Relaxed structures from a DFT study of In on Si's site next to a vacancy of Si in Si (Fd-3m)

They can include metastable forms and reference structures, such as a clean host or a free molecule. Learned potentials proposed many of the starting structures, and made any amorphous part.

A periodic cell (InSi254, charge +1), relaxed in r2SCAN:
255
Lattice="-10.8885 10.8885 10.8885 10.8885 -10.8885 10.8885 10.8885 10.8885 -10.8885" pbc="T T T"
Si 10.886 10.887 -10.883
Si 9.525 9.525 -9.522
Si 8.165 10.886 -8.163
Si 14.968 6.806 -6.803
Si 6.807 9.525 -6.8
Si 12.24 9.519 -6.804
Si 9.528 12.246 -6.803
Si 6.806 14.966 -6.803
Si 10.879 5.441 -5.438
Si 16.327 5.446 -5.441
Si 8.162 8.158 -5.438
Si 13.605 8.164 -5.441
Si 5.452 10.887 -5.435
Si 10.886 10.883 -5.441
Si 8.168 13.606 -5.441
Si 5.447 16.327 -5.441
Si 14.968 4.099 -4.067
Si 6.796 6.787 -4.091
Si 12.243 6.809 -4.074
Si 4.088 9.525 -4.081
Si 9.531 9.522 -4.074
Si 6.82 12.246 -4.067
Si 4.084 14.966 -4.081
Si 10.879 2.728 -2.726
Si 16.327 2.725 -2.72
Si 8.164 5.442 -2.724
Si 13.607 5.469 -2.697
Si 5.449 8.158 -2.726
Si 10.896 8.175 -2.703
Si 2.725 10.886 -2.723
Si 8.191 10.886 -2.697
Si 5.446 13.606 -2.72
Si 2.726 16.327 -2.717
Si 14.968 1.363 -1.36
Si 20.41 1.357 -1.355
Si 1.364 4.08 -1.362
Si 6.796 4.075 -1.379
Si 12.243 4.092 -1.357
Si 17.69 4.083 -1.361
Si 4.085 6.78 -1.386
Si 9.529 6.807 -1.359
Si 1.365 9.525 -1.363
Si 6.814 9.522 -1.357
Si 4.085 12.246 -1.36
Si 1.358 14.968 -1.356
Si 6.804 14.969 -1.361
Si 4.078 17.689 -1.355
Si 1.357 20.413 -1.355
Si 5.442 0.003 0.001
Si 16.329 0.003 0.002
Si 2.724 2.721 0.001
Si 8.162 2.728 -0.009
Si 13.605 2.725 -0.002
Si 19.05 2.724 0.004
Si 0.002 5.445 0.001
Si 5.449 5.441 -0.009
Si 16.328 5.445 0.003
Si 10.896 5.463 0.009
Si 2.725 8.151 -0.015
Si 8.184 8.175 0.009
Si 0.005 10.887 -0.001
Si 5.446 10.883 -0.002
Si 2.724 13.608 0.002
Si 8.167 13.607 0.003
Si 0 16.333 0.003
Si 5.446 16.328 0.004
Si 2.72 19.053 0.005
Si 4.082 -1.36 1.362
Si 9.525 -1.356 1.359
Si 14.97 -1.36 1.362
Si 1.362 1.36 1.362
Si 6.807 1.366 1.359
Si 12.24 1.363 1.353
Si 17.692 1.358 1.364
Si -1.357 4.079 1.359
Si 4.088 4.085 1.359
Si 9.531 4.092 1.356
Si 14.968 4.082 1.363
Si 1.365 6.803 1.359
Si 6.814 6.809 1.356
Si 12.264 6.829 1.376
Si -1.356 9.524 1.358
Si 4.084 9.519 1.353
Si 9.55 9.542 1.376
Si 1.361 12.249 1.362
Si 6.804 12.247 1.363
Si -1.363 14.969 1.365
Si 4.08 14.97 1.364
Si 1.358 17.692 1.366
Si 5.441 -2.721 2.725
Si 10.886 -2.717 2.721
Si 16.331 -2.721 2.725
Si 2.718 -0.003 2.725
Si 8.165 0.003 2.72
Si 13.607 0.002 2.719
Si 0.001 2.719 2.725
Si 5.452 2.731 2.721
Si 10.886 2.725 2.717
Si 16.331 2.722 2.723
Si -2.718 5.438 2.727
Si 2.725 5.443 2.72
Si 13.613 5.447 2.726
Si 8.191 5.469 2.72
Si 0.005 8.165 2.721
Si 5.446 8.164 2.717
Si 10.96 8.239 2.741
Si -2.719 10.884 2.717
Si 2.724 10.885 2.719
Si 8.169 10.892 2.726
Si 0.001 13.609 2.725
Si 5.443 13.609 2.723
Si 2.719 16.332 2.726
Si -0.016 19.039 2.726
Si 9.522 -4.077 4.079
Si 6.803 -1.358 4.081
Si 12.25 -1.36 4.083
Si 4.086 1.364 4.081
Si 9.528 1.363 4.08
Si 14.974 1.359 4.087
Si 1.363 4.082 4.081
Si 6.82 4.099 4.08
Si 12.25 4.082 4.081
Si -1.356 6.8 4.079
Si 4.085 6.806 4.08
Si 9.564 6.843 4.086
Si -4.072 9.509 4.075
Si 1.361 9.529 4.083
Si 6.804 9.529 4.081
Si -1.364 12.246 4.08
Si 4.08 12.253 4.087
Si 1.358 14.974 4.089
Si 6.8 14.973 4.085
Si -1.387 17.669 4.086
Si 8.161 -2.718 5.447
Si 13.613 -2.721 5.443
Si 5.442 0.001 5.444
Si 10.889 0.003 5.442
Si 2.722 2.721 5.444
Si 8.168 2.725 5.44
Si 13.611 2.722 5.443
Si 0.003 5.44 5.447
Si 5.446 5.446 5.44
Si 10.891 5.445 5.441
Si 2.724 8.168 5.441
Si 8.167 8.169 5.441
Si 0.001 10.891 5.443
Si 5.443 10.889 5.443
Si -2.746 13.596 5.43
Si 8.16 13.614 5.448
Si 10.878 -5.432 5.454
Si -2.71 8.157 5.454
Si 13.618 8.155 5.463
Si 10.876 10.896 5.463
Si 2.72 13.619 5.453
Si -4.156 12.23 6.733
Si 9.524 -6.805 6.806
Si 6.802 -4.083 6.805
Si 12.253 -4.084 6.803
Si 4.08 -1.36 6.804
Si 9.531 -1.363 6.802
Si 1.362 1.358 6.804
Si 6.806 1.363 6.8
Si 12.252 1.358 6.804
Si -1.362 4.08 6.805
Si 4.084 4.085 6.8
Si 9.527 4.083 6.803
Si -4.083 6.802 6.806
Si 1.358 6.81 6.802
Si 6.804 6.805 6.803
Si 12.24 6.793 6.815
Si -6.814 9.509 6.817
Si -1.363 9.531 6.803
Si 4.08 9.53 6.804
Si 9.515 9.518 6.815
Si 1.358 12.255 6.807
Si 6.8 12.251 6.807
Si -1.38 14.963 6.797
Si 13.608 -5.482 8.129
Si -2.76 10.886 8.129
Si -5.459 13.596 8.143
Si 10.878 -8.157 8.179
Si 8.162 -5.442 8.169
Si 5.44 -2.719 8.168
Si 10.891 -2.722 8.167
Si 2.725 0.003 8.169
Si 8.171 0.004 8.161
Si 0.002 2.718 8.168
Si 5.447 2.725 8.161
Si 10.892 2.724 8.162
Si -2.72 5.44 8.169
Si 2.726 5.449 8.161
Si 8.168 5.447 8.162
Si -5.436 8.157 8.179
Si 0 8.169 8.167
Si 5.446 8.17 8.162
Si 10.888 8.166 8.17
Si -8.172 10.884 8.17
Si 2.72 10.892 8.166
Si 8.16 10.893 8.171
Si 9.531 -4.086 9.525
Si 6.814 -1.37 9.516
Si 4.088 1.366 9.524
Si 9.533 1.357 9.523
Si 1.351 4.093 9.515
Si 6.805 4.084 9.524
Si -1.364 6.809 9.525
Si 4.078 6.811 9.523
Si 9.524 6.803 9.532
Si -4.086 9.531 9.527
Si 1.358 9.532 9.526
Si 6.801 9.525 9.532
Si -6.809 12.246 9.525
Si -1.387 12.252 9.503
Si 4.085 -4.046 9.565
Si 1.375 -1.346 9.551
Si -1.324 1.363 9.565
Si 8.169 -2.722 10.888
Si 5.462 0.008 10.877
Si 2.73 2.741 10.877
Si 8.178 2.731 10.879
Si -0.001 5.448 10.888
Si 5.453 5.456 10.879
Si -2.722 8.169 10.889
Si 2.72 8.172 10.887
Si 8.166 8.167 10.892
Si -0.016 10.892 10.873
Si 2.741 -2.65 10.961
Si 0.072 0.019 10.961
Si 6.814 -4.095 12.241
Si 6.816 1.353 12.231
Si -1.374 4.093 12.241
Si 4.075 4.095 12.231
Si -4.088 6.81 12.248
Si 1.357 6.811 12.247
Si 4.14 -1.285 12.326
Si 1.437 1.418 12.326
Si 6.802 6.804 12.254
Si 5.462 -2.734 13.619
Si 5.368 2.646 13.554
Si -0.012 2.741 13.619
Si -2.729 5.449 13.615
Si 2.717 5.448 13.606
Si 8.128 5.407 13.609
In 3.402 0.681 14.292
Si 4.088 -4.087 14.977
Si 1.437 -1.285 15.029
Si -1.366 1.366 14.977
Si 6.732 4.011 14.953
Si 1.342 4.095 14.964
Si 4.079 6.803 14.969
Si 5.368 -0.057 16.257
Si 2.664 2.646 16.257
Si 5.429 5.421 16.318
Si 4.064 4.011 17.622
Si 1.342 1.353 17.706

A periodic cell (InSi254, net moment 1 μB), relaxed in r2SCAN:
255
Lattice="-10.8885 10.8885 10.8885 10.8885 -10.8885 10.8885 10.8885 10.8885 -10.8885" pbc="T T T"
Si 9.54 9.527 -9.524
Si 8.169 10.886 -8.168
Si 10.881 8.152 -8.15
Si 9.514 6.799 -6.793
Si 6.804 9.53 -6.805
Si 12.231 9.509 -6.799
Si 6.802 14.972 -6.804
Si 10.885 5.44 -5.44
Si 16.337 5.427 -5.424
Si 8.158 8.168 -5.437
Si 13.609 8.154 -5.443
Si 10.883 10.891 -5.436
Si 9.525 4.081 -4.079
Si 14.969 4.071 -4.071
Si 6.799 6.805 -4.077
Si 12.246 6.801 -4.079
Si 9.523 9.523 -4.078
Si 6.802 12.251 -4.083
Si 4.082 15.012 -4.043
Si 5.45 2.743 -2.74
Si 10.887 2.721 -2.717
Si 16.334 2.713 -2.713
Si 8.165 5.445 -2.718
Si 13.609 5.441 -2.717
Si 5.438 8.168 -2.719
Si 10.887 8.164 -2.718
Si 8.162 10.89 -2.719
Si 5.439 13.614 -2.718
Si 2.739 16.41 -2.645
Si 9.524 1.36 -1.358
Si 14.97 1.356 -1.354
Si 6.803 4.083 -1.36
Si 12.247 4.081 -1.357
Si 4.08 6.805 -1.358
Si 9.526 6.803 -1.357
Si 6.803 9.525 -1.358
Si 4.078 12.25 -1.359
Si 6.807 14.966 -1.364
Si 1.373 15.001 -1.341
Si 10.883 -0.002 0.004
Si 16.334 -0.003 0.002
Si 2.723 2.72 -0.013
Si 8.126 2.684 0.001
Si 13.607 2.719 0.004
Si 5.442 5.443 0.003
Si 10.873 5.429 0.004
Si 16.328 5.446 0.002
Si 2.718 8.168 -0.002
Si 8.165 8.164 0.004
Si 13.606 8.164 0.003
Si 5.443 10.889 0
Si 2.726 13.617 0.005
Si 0.079 16.409 0.037
Si 6.725 1.285 1.324
Si 1.348 1.363 1.344
Si 14.97 -1.358 1.364
Si 12.243 1.362 1.366
Si 17.693 1.36 1.364
Si 4.079 4.077 1.357
Si 9.502 4.059 1.36
Si 14.968 4.083 1.364
Si 1.361 6.805 1.362
Si 6.806 6.801 1.366
Si 12.241 6.797 1.362
Si 4.086 9.525 1.363
Si 9.527 9.524 1.364
Si 6.804 12.246 1.364
Si 1.362 12.251 1.359
Si -1.322 15.009 1.36
Si 4.081 14.974 1.374
Si 1.467 17.776 1.413
Si 2.665 -0.085 2.645
Si 10.883 -2.718 2.72
Si 16.334 -2.719 2.719
Si 8.127 -0.017 2.704
Si 13.608 0.009 2.731
Si -0.003 2.727 2.725
Si 5.431 2.693 2.702
Si 10.875 2.717 2.728
Si 16.33 2.722 2.725
Si -2.725 5.446 2.724
Si 2.726 5.443 2.721
Si 8.162 5.434 2.728
Si 13.604 5.441 2.725
Si 0.001 8.169 2.72
Si 5.452 8.165 2.731
Si 10.886 8.161 2.726
Si 2.724 10.889 2.72
Si 8.166 10.885 2.724
Si 0.001 13.611 2.722
Si 5.445 13.608 2.726
Si -2.72 16.334 2.72
Si 2.713 16.314 2.755
Si 6.725 -1.394 4.008
Si 4.065 1.284 4.007
Si 9.523 -4.08 4.082
Si 14.97 -4.076 4.078
Si 12.244 -1.356 4.084
Si 9.5 1.348 4.07
Si -1.36 1.359 4.082
Si 14.967 1.377 4.1
Si 1.364 4.079 4.079
Si 6.795 4.062 4.072
Si 12.241 4.086 4.092
Si -1.359 6.804 4.081
Si 4.088 6.802 4.086
Si 9.529 6.799 4.093
Si 14.967 6.807 4.083
Si 1.366 9.526 4.08
Si 6.819 9.524 4.099
Si 12.25 9.525 4.084
Si -1.361 12.249 4.08
Si 4.084 12.246 4.086
Si 9.527 12.247 4.083
Si 1.354 14.951 4.102
Si 6.806 14.969 4.086
Si 4.084 17.66 4.102
Si 10.886 -5.44 5.443
Si 16.333 -5.435 5.435
Si 8.125 -2.721 5.407
Si 13.607 -2.718 5.442
Si 5.431 -0.019 5.418
Si 10.875 0.006 5.439
Si 16.329 0.003 5.445
Si -2.724 2.723 5.445
Si 2.722 2.681 5.405
Si 8.164 2.72 5.442
Si -5.448 5.448 5.447
Si 0.002 5.443 5.444
Si 5.452 5.435 5.441
Si -2.719 8.17 5.44
Si 2.725 8.164 5.444
Si -5.442 10.893 5.44
Si 0.005 10.889 5.439
Si 5.446 10.885 5.447
Si -2.721 13.613 5.44
Si 8.167 13.607 5.446
Si 13.607 2.748 5.47
Si 10.897 5.454 5.465
Si 8.191 8.167 5.469
Si 2.722 13.598 5.458
Si 9.525 -6.802 6.804
Si 14.97 -6.792 6.792
Si 6.803 -4.083 6.805
Si 12.247 -4.079 6.804
Si 4.078 -1.366 6.801
Si 9.502 -1.362 6.781
Si 14.968 -1.359 6.806
Si 1.364 1.357 6.803
Si 6.795 1.351 6.786
Si 12.241 1.37 6.809
Si -1.36 4.082 6.805
Si 4.086 4.057 6.78
Si 9.529 4.085 6.808
Si -4.079 6.802 6.798
Si 1.363 6.803 6.805
Si 6.817 6.799 6.811
Si 12.261 6.824 6.832
Si -6.805 9.54 6.805
Si -1.354 9.526 6.798
Si 4.085 9.524 6.808
Si 9.568 9.526 6.843
Si 1.359 12.24 6.815
Si 6.806 12.245 6.807
Si -4.081 12.253 6.801
Si 10.886 -8.163 8.164
Si 8.166 -5.441 8.167
Si 13.609 -5.44 8.164
Si 5.443 -2.72 8.166
Si 10.873 -2.718 8.151
Si 2.726 -0.001 8.167
Si 8.163 0.006 8.157
Si 13.604 0.003 8.164
Si 0.002 2.722 8.166
Si 5.452 2.719 8.158
Si 10.898 2.743 8.178
Si -2.724 5.446 8.168
Si 2.725 5.428 8.151
Si 8.192 5.457 8.18
Si -5.427 8.185 8.16
Si 0 8.164 8.166
Si 5.449 8.161 8.166
Si 10.968 8.199 8.242
Si -2.71 10.895 8.155
Si 2.723 10.881 8.172
Si 8.169 10.885 8.168
Si 9.518 -9.52 9.522
Si 6.801 -6.802 9.528
Si 12.248 -6.803 9.524
Si 4.081 -4.081 9.528
Si 9.526 -4.08 9.526
Si 1.361 -1.361 9.528
Si 6.806 -1.356 9.524
Si 12.241 -1.36 9.52
Si -1.36 1.359 9.526
Si 4.088 1.364 9.525
Si 9.53 1.371 9.522
Si 1.363 4.083 9.525
Si 6.817 4.088 9.522
Si -1.365 6.808 9.53
Si 4.085 6.797 9.519
Si 9.566 6.822 9.546
Si -4.077 9.541 9.512
Si 1.358 9.525 9.531
Si 6.809 9.524 9.53
Si -6.798 12.268 9.495
Si -6.75 6.89 9.606
Si -9.419 9.579 9.605
Si -5.552 10.806 10.837
Si 10.886 -10.877 10.88
Si 8.16 -8.162 10.891
Si 10.888 -5.441 10.886
Si 8.165 -2.719 10.886
Si 0 -0.002 10.891
Si 5.452 0.008 10.888
Si 10.887 0.004 10.884
Si -2.721 2.719 10.893
Si 2.724 2.722 10.887
Si 8.19 2.746 10.89
Si -5.432 5.442 10.905
Si 0 5.445 10.886
Si 5.449 5.444 10.884
Si -2.736 8.166 10.886
Si 2.723 8.163 10.886
Si 8.177 8.17 10.892
In -7.487 8.846 11.569
Si 9.525 -6.803 12.246
Si 6.804 -4.082 12.247
Si 4.086 -1.359 12.248
Si 9.528 -1.359 12.247
Si 1.364 1.359 12.248
Si 6.819 1.376 12.246
Si -1.357 4.078 12.248
Si 4.085 4.086 12.246
Si 1.358 6.808 12.248
Si 6.809 6.808 12.247
Si -1.373 9.524 12.246
Si -4.082 6.794 12.258
Si -5.554 8.115 13.534
Si 5.443 -2.723 13.611
Si 2.723 -0.002 13.611
Si 8.167 0.002 13.607
Si 0.003 2.718 13.611
Si 5.446 2.724 13.607
Si -2.714 5.437 13.616
Si 2.723 5.45 13.604
Si 6.805 -1.359 14.968
Si 4.084 1.364 14.967
Si 1.359 4.092 14.964
Si 6.806 4.084 14.967
Si 2.726 -2.717 16.338
Si 0.001 -0.001 16.334
Si 2.723 2.735 16.321
Si 1.355 1.378 17.674
Si 2.72 0.033 19.037

A periodic cell (InSi254, charge -1, net moment 2 μB), relaxed in r2SCAN:
255
Lattice="-10.8885 10.8885 10.8885 10.8885 -10.8885 10.8885 10.8885 10.8885 -10.8885" pbc="T T T"
Si 10.892 8.173 -8.167
Si 9.533 6.812 -6.805
Si 8.158 8.167 -5.451
Si 10.891 5.446 -5.442
Si 5.443 16.319 -5.432
Si 9.528 4.084 -4.082
Si 14.969 4.109 -4.057
Si 6.8 6.804 -4.084
Si 12.249 6.808 -4.079
Si 9.516 9.528 -4.092
Si 6.797 12.25 -4.09
Si 4.081 14.962 -4.072
Si 10.891 2.724 -2.72
Si 16.339 2.735 -2.718
Si 8.163 5.444 -2.722
Si 13.613 5.486 -2.68
Si 5.441 8.165 -2.722
Si 10.875 8.166 -2.736
Si 8.156 10.888 -2.732
Si 5.443 13.604 -2.715
Si 2.721 16.323 -2.712
Si 9.533 1.361 -1.354
Si 14.976 1.367 -1.362
Si 6.8 4.082 -1.362
Si 12.249 4.087 -1.359
Si 4.078 6.791 -1.375
Si 9.526 6.804 -1.363
Si 6.804 9.525 -1.361
Si 12.224 9.521 -1.369
Si 4.081 12.244 -1.356
Si 9.513 12.25 -1.372
Si 1.36 14.965 -1.354
Si 10.892 -0.001 0.007
Si 2.716 2.724 -0.005
Si 8.158 2.715 0
Si 13.613 2.727 0.002
Si 5.441 5.444 -0.001
Si 10.875 5.43 0
Si 2.72 8.159 -0.007
Si 8.169 8.167 0.001
Si 5.445 10.887 0.004
Si 2.722 13.606 0.007
Si 0.006 16.34 0.001
Si 4.085 -1.363 1.363
Si 9.527 -1.364 1.365
Si 14.973 -1.36 1.359
Si 20.416 -1.357 1.359
Si 1.352 1.369 1.36
Si 6.799 1.355 1.362
Si 12.252 1.364 1.363
Si 17.694 1.367 1.356
Si 4.079 4.082 1.359
Si 9.516 4.074 1.362
Si 14.965 4.096 1.367
Si 1.354 6.804 1.356
Si 6.804 6.805 1.359
Si 12.224 6.798 1.354
Si 4.081 9.525 1.359
Si 9.54 9.524 1.357
Si 1.358 12.246 1.363
Si 6.809 12.248 1.366
Si -1.353 14.982 1.362
Si 4.085 14.971 1.365
Si 1.366 17.699 1.362
Si 10.886 -2.727 2.728
Si 2.718 0.003 2.721
Si 8.164 -0.003 2.725
Si 13.607 -0.001 2.725
Si 19.052 0.003 2.719
Si -0.016 2.737 2.718
Si 5.437 2.718 2.722
Si 10.887 2.722 2.725
Si 16.33 2.727 2.719
Si 2.718 5.446 2.719
Si 8.156 5.434 2.722
Si 13.605 5.458 2.727
Si 10.88 8.143 2.73
Si -0.006 8.169 2.719
Si 5.445 8.17 2.721
Si 2.722 10.891 2.725
Si 8.177 10.884 2.718
Si -0.001 13.611 2.725
Si 5.449 13.612 2.728
Si -2.713 16.342 2.722
Si 2.724 16.334 2.725
Si 4.087 -4.084 4.089
Si 1.363 -1.359 4.086
Si 6.806 -1.366 4.089
Si 12.241 -1.362 4.091
Si 17.688 -1.36 4.077
Si -1.363 1.363 4.082
Si 4.08 1.358 4.086
Si 9.526 1.359 4.085
Si 14.969 1.363 4.08
Si 1.358 4.084 4.082
Si 6.797 4.077 4.084
Si 12.249 4.087 4.083
Si -1.366 6.807 4.083
Si 4.081 6.81 4.078
Si 9.513 6.794 4.084
Si -4.077 9.521 4.108
Si 1.358 9.53 4.08
Si 6.809 9.532 4.082
Si -1.366 12.249 4.083
Si 4.084 12.258 4.091
Si -4.073 14.986 4.084
Si 1.362 14.972 4.085
Si 2.725 -2.72 5.449
Si 13.604 -2.727 5.446
Si -0.001 0.003 5.444
Si 5.441 -0.004 5.449
Si 16.325 -0.001 5.44
Si -2.725 2.724 5.441
Si 2.719 2.723 5.444
Si 8.164 2.718 5.446
Si 13.607 2.722 5.445
Si -0.003 5.446 5.441
Si 10.885 5.443 5.447
Si 5.443 5.451 5.438
Si 2.722 8.173 5.44
Si 8.169 8.168 5.443
Si -0.001 10.891 5.445
Si 5.449 10.894 5.446
Si -2.722 13.613 5.447
Si 5.45 -5.44 5.457
Si 8.162 -2.729 5.457
Si 10.873 -0.004 5.459
Si 13.602 8.143 5.452
Si -2.709 8.166 5.456
Si -5.422 10.896 5.452
Si 2.725 13.625 5.459
Si 6.79 -4.069 6.833
Si 12.241 -4.095 6.802
Si 4.077 -1.356 6.818
Si 9.501 -1.359 6.831
Si 14.967 -1.364 6.805
Si 1.36 1.361 6.81
Si 6.802 1.36 6.809
Si 12.247 1.359 6.806
Si -1.363 4.084 6.803
Si 4.082 4.094 6.796
Si 9.526 4.081 6.806
Si -4.082 6.804 6.806
Si 1.36 6.813 6.799
Si 6.806 6.809 6.805
Si 12.248 6.794 6.819
Si -1.353 9.528 6.816
Si 4.085 9.531 6.805
Si 9.568 9.532 6.764
Si -4.073 12.25 6.819
Si 1.362 12.252 6.806
Si 6.816 12.257 6.802
Si 13.611 -5.469 8.142
Si 8.19 10.887 8.142
Si 8.163 -5.441 8.169
Si 5.424 -2.703 8.207
Si 10.875 -2.729 8.171
Si 2.717 0.005 8.18
Si 8.124 -0.004 8.208
Si 13.607 -0.003 8.168
Si -0.003 2.725 8.166
Si 5.443 2.734 8.153
Si 10.886 2.718 8.168
Si -2.723 5.444 8.169
Si 8.166 5.447 8.166
Si 2.721 5.454 8.157
Si -5.446 8.167 8.163
Si 0.006 8.167 8.174
Si 5.445 8.168 8.167
Si 10.889 8.168 8.163
Si -2.713 10.888 8.176
Si 2.724 10.892 8.168
Si -5.446 13.609 8.163
Si 6.79 -6.778 9.542
Si 12.241 -6.809 9.516
Si 9.499 -4.069 9.542
Si 12.243 -1.366 9.526
Si 4.089 1.385 9.52
Si 9.523 1.36 9.53
Si -4.083 4.082 9.532
Si 1.359 4.097 9.516
Si 6.806 4.084 9.526
Si -6.804 6.805 9.528
Si -1.361 6.804 9.532
Si 4.084 6.806 9.528
Si 9.528 6.809 9.526
Si -4.084 9.526 9.528
Si 1.366 9.529 9.533
Si 6.819 9.532 9.513
Si -6.81 12.248 9.523
Si 4.042 -4 9.611
Si 6.721 -1.32 9.611
Si 10.886 -10.883 10.883
Si 8.162 -8.154 10.882
Si 5.424 -5.404 10.908
Si 10.875 -5.44 10.882
Si 8.125 -2.703 10.908
Si -0.009 0.007 10.865
Si 10.883 -0.004 10.891
Si -2.72 2.72 10.89
Si 2.714 2.73 10.865
Si 8.179 2.734 10.889
Si -5.444 5.444 10.891
Si 0.001 5.441 10.89
Si 5.443 5.441 10.89
Si -8.166 8.17 10.887
Si -2.723 8.165 10.891
Si 2.723 8.164 10.892
Si 8.166 8.169 10.887
Si -5.449 10.887 10.887
Si 5.451 10.89 10.881
Si 2.668 -2.621 10.99
Si 5.341 0.053 10.991
Si 1.462 1.26 12.198
Si 6.812 1.386 12.243
Si 4.086 4.07 12.246
Si 6.805 6.806 12.248
Si 9.501 -6.78 12.252
Si 6.721 -4 12.291
Si 9.514 -1.356 12.255
Si -1.321 4.042 12.254
Si -4.07 6.791 12.254
Si 1.362 6.801 12.254
In 3.402 -0.682 12.929
Si 8.124 -5.402 13.607
Si 8.152 0.005 13.615
Si 0.082 2.64 13.571
Si 5.467 2.73 13.618
Si -2.698 5.419 13.609
Si 2.726 5.432 13.606
Si -5.438 8.159 13.612
Si 5.44 8.164 13.609
Si 5.341 -2.62 13.664
Si 1.462 -1.413 14.87
Si 4.134 1.259 14.87
Si 6.802 -6.801 14.971
Si 4.089 -4.091 14.996
Si -1.322 1.342 14.953
Si 1.379 4.043 14.953
Si -4.072 4.08 14.98
Si -1.359 6.794 14.98
Si 4.078 6.801 14.97
Si 0.082 -0.04 16.251
Si 2.762 2.64 16.25
Si -2.696 2.708 16.319
Si 0.013 5.417 16.319
Si 5.442 5.441 16.331
Si 4.086 -1.365 17.681
Si 1.379 1.343 17.654
Si 4.078 4.042 17.653
Si -1.36 4.081 17.692
Si 2.726 -0.005 19.043
Si 0.013 2.708 19.028
Si 1.362 -1.357 20.412
Si -1.359 1.369 20.404
